Relaxed point defects in GeSeS (Pmmn)

Each is one defect in a periodic cell, named by the atoms that it adds and removes. Nearby atoms may have rearranged, and its site needn't be the most stable one. Unless it was free, the lattice is the bulk crystal's, which may come from another functional.

Se in place of one Ge atom (Ge15S16Se17, charge +1, atomic moments summing to 0.7 μB), relaxed in r2SCAN+rVV10:
48
Lattice="7.0558 -7.2656 0 -7.0558 -7.2656 0 0 0 -11.1696" pbc="T T T"
S 5.227 -7.187 -10.111
S -1.892 -10.735 -9.969
S -4.925 -7.571 -9.92
S 1.788 -7.396 -9.945
S 1.623 -3.721 -9.95
S -1.568 -7.167 -9.809
S -1.91 -3.685 -9.831
S 1.559 -11.178 -9.674
Ge 3.625 -7.396 -8.706
Ge -3.656 -10.723 -8.621
Ge -0.098 -3.687 -8.496
Ge 3.415 -10.931 -8.37
Ge -0.279 -10.833 -8.414
Se -6.574 -7.336 -8.425
Ge -3.301 -7.251 -8.416
Ge 0.161 -7.31 -8.432
Se 3.653 -5.396 -7.064
Se 3.625 -9.023 -6.972
Se 0.164 -1.902 -6.964
Se -3.427 -9.094 -6.931
Se 0.069 -9.078 -6.88
Se 0.341 -5.467 -6.932
Se -1.01 -12.552 -6.848
Se -3.556 -5.476 -6.847
Se 1.728 -10.906 -4.249
Se -1.792 -10.838 -4.172
Se -5.299 -7.267 -4.229
Se 1.772 -7.256 -4.233
Se -1.757 -7.236 -4.21
Se 5.294 -7.226 -4.17
Se -1.786 -3.579 -4.235
Se 1.74 -3.617 -4.21
Ge -1.744 -12.662 -2.659
Ge -5.304 -9.063 -2.685
Ge 1.749 -9.085 -2.725
Ge 5.276 -9.063 -2.673
Ge -1.776 -9.034 -2.662
Ge -5.275 -5.444 -2.714
Ge -1.753 -5.405 -2.718
Ge 1.775 -5.442 -2.703
S 0.044 -12.696 -1.283
S 0.013 -9.065 -1.296
S 3.492 -9.101 -1.303
S -3.541 -9.011 -1.273
S -3.51 -5.423 -1.311
S 0.006 -5.443 -1.309
S 3.527 -5.43 -1.281
S -0.005 -1.804 -1.277

Ge in place of one S atom (Ge17S15Se16, charge -2), relaxed in r2SCAN+rVV10:
48
Lattice="7.0558 -7.2656 0 -7.0558 -7.2656 0 0 0 -11.1696" pbc="T T T"
S -5.918 -6.896 -10.62
S 4.953 -7.255 -9.951
S -1.742 -3.625 -9.867
S -1.792 -10.856 -9.779
S 1.831 -10.788 -9.846
S -1.778 -7.255 -9.787
S 1.684 -7.226 -9.797
S 1.875 -3.576 -9.824
Ge 6.87 -7.083 -8.844
Ge 0.033 -10.774 -8.463
Ge -3.79 -7.438 -8.509
Ge 0.044 -3.549 -8.522
Ge 3.395 -7.324 -8.374
Ge -0.094 -7.168 -8.427
Ge -3.464 -3.722 -8.373
Ge -3.498 -10.91 -8.281
Se 0.205 -1.552 -7.259
Se 0.02 -12.701 -7.12
Se 3.681 -9.151 -6.867
Se 0.132 -8.997 -6.903
Se -3.474 -5.525 -6.91
Se 0.027 -5.299 -6.924
Se 3.553 -5.54 -6.847
Se -3.33 -9.213 -6.725
Se -1.817 -7.418 -4.293
Se 1.725 -7.228 -4.308
Se -1.736 -3.781 -4.326
Se 1.809 -3.565 -4.265
Se 1.842 -10.94 -4.198
Se 5.224 -7.398 -4.248
Se -1.75 -11.123 -4.131
Se -5.345 -7.157 -4.081
Ge -1.796 -9.225 -2.761
Ge 1.753 -9.066 -2.799
Ge -1.65 -5.579 -2.782
Ge 1.822 -5.422 -2.764
Ge -1.794 -1.965 -2.814
Ge 1.744 -1.794 -2.698
Ge 5.454 -5.676 -2.487
Ge -5.208 -5.371 -2.466
S -0.005 -9.09 -1.373
S 3.502 -9.14 -1.388
S 0.082 -5.537 -1.367
S -0.073 -1.964 -1.364
S -3.528 -9.119 -1.308
S -3.266 -5.477 -1.3
S 3.478 -5.51 -1.327
Ge 0.157 -12.347 -0.614

Ge in place of one Se atom (Ge17S16Se15, charge -2), loosely relaxed in r2SCAN+rVV10:
48
Lattice="7.0558 -7.2656 0 -7.0558 -7.2656 0 0 0 -11.1696" pbc="T T T"
S -1.583 -7.527 -10.222
S -1.903 -10.971 -9.897
S 1.633 -10.815 -9.899
S -5.281 -7.408 -9.904
S 5.386 -7.393 -9.852
S 1.907 -7.221 -9.911
S 1.614 -3.723 -9.829
S -1.997 -3.804 -9.739
Ge 0.004 -7.344 -8.7
Ge -3.368 -7.103 -8.575
Ge -0.134 -10.985 -8.453
Ge 3.634 -7.263 -8.491
Ge 3.43 -3.58 -8.462
Ge 3.261 -10.848 -8.383
Ge -6.941 -7.27 -8.415
Ge -0.148 -3.703 -8.421
Se -0.017 -9.046 -7.083
Se -3.542 -9.071 -6.999
Se -0.208 -5.612 -7.049
Se 3.697 -5.444 -6.962
Se 3.499 -9.017 -6.916
Se -0.019 -1.925 -6.932
Se -4.342 -5.26 -6.752
Ge 0.133 -12.717 -6.672
Se 1.908 -10.911 -4.361
Se -5.284 -7.32 -4.257
Se 5.296 -7.205 -4.261
Se -1.645 -3.607 -4.251
Se 1.76 -7.251 -4.194
Se -1.772 -7.247 -4.16
Se 1.886 -3.64 -4.231
Se -1.637 -10.772 -4.13
Ge -5.186 -5.432 -2.822
Ge -1.665 -12.667 -2.712
Ge 1.711 -9.136 -2.678
Ge 5.289 -9.037 -2.74
Ge 1.862 -5.453 -2.707
Ge -1.663 -5.397 -2.699
Ge 1.779 -1.832 -2.703
Ge -1.738 -9 -2.548
S 0.139 -12.656 -1.365
S -3.468 -5.406 -1.351
S 3.582 -9.037 -1.324
S 0.103 -5.352 -1.295
S 3.639 -5.431 -1.302
S -0.009 -1.778 -1.335
S -3.569 -9.064 -1.239
S -0.001 -8.873 -1.135

Ge in place of one Se atom (Ge17S16Se15, charge -1, atomic moments summing to 0.6 μB), loosely relaxed in r2SCAN+rVV10:
48
Lattice="7.0558 -7.2656 0 -7.0558 -7.2656 0 0 0 -11.1696" pbc="T T T"
S -1.643 -7.372 -10.071
S 1.628 -10.773 -9.964
S -1.884 -10.895 -9.912
S -5.265 -7.421 -9.929
S 5.365 -7.372 -9.889
S 1.856 -7.197 -9.877
S -1.938 -3.756 -9.801
S 1.641 -3.726 -9.81
Ge 0.01 -7.294 -8.577
Ge -3.452 -7.242 -8.561
Ge -0.102 -10.948 -8.477
Ge 3.296 -10.819 -8.495
Ge 3.625 -7.264 -8.494
Ge 3.464 -3.619 -8.463
Ge -6.969 -7.27 -8.443
Ge -0.134 -3.679 -8.418
Se -3.548 -9.093 -6.969
Se -0.022 -9.047 -7.032
Se 3.498 -9.049 -6.952
Se -0.181 -5.54 -6.969
Se 3.787 -5.454 -6.949
Se -4.216 -5.312 -6.913
Se -0.026 -1.889 -6.939
Ge 0.262 -12.7 -6.721
Se 1.807 -10.857 -4.234
Se -1.712 -10.845 -4.198
Se -5.285 -7.268 -4.227
Se 5.302 -7.255 -4.232
Se -1.761 -7.245 -4.203
Se 1.77 -7.234 -4.22
Se -1.725 -3.633 -4.224
Se 1.81 -3.622 -4.238
Ge -1.706 -12.692 -2.713
Ge -5.254 -9.083 -2.701
Ge -1.727 -9.04 -2.656
Ge 1.796 -9.045 -2.682
Ge -5.234 -5.425 -2.734
Ge -1.703 -5.43 -2.682
Ge 1.826 -5.427 -2.706
Ge -1.729 -1.811 -2.707
S 0.066 -12.687 -1.32
S -3.505 -9.074 -1.275
S 3.587 -9.051 -1.289
S 0.038 -9.009 -1.257
S -3.488 -5.434 -1.305
S 0.069 -5.417 -1.288
S 3.597 -5.435 -1.303
S 0.031 -1.805 -1.301
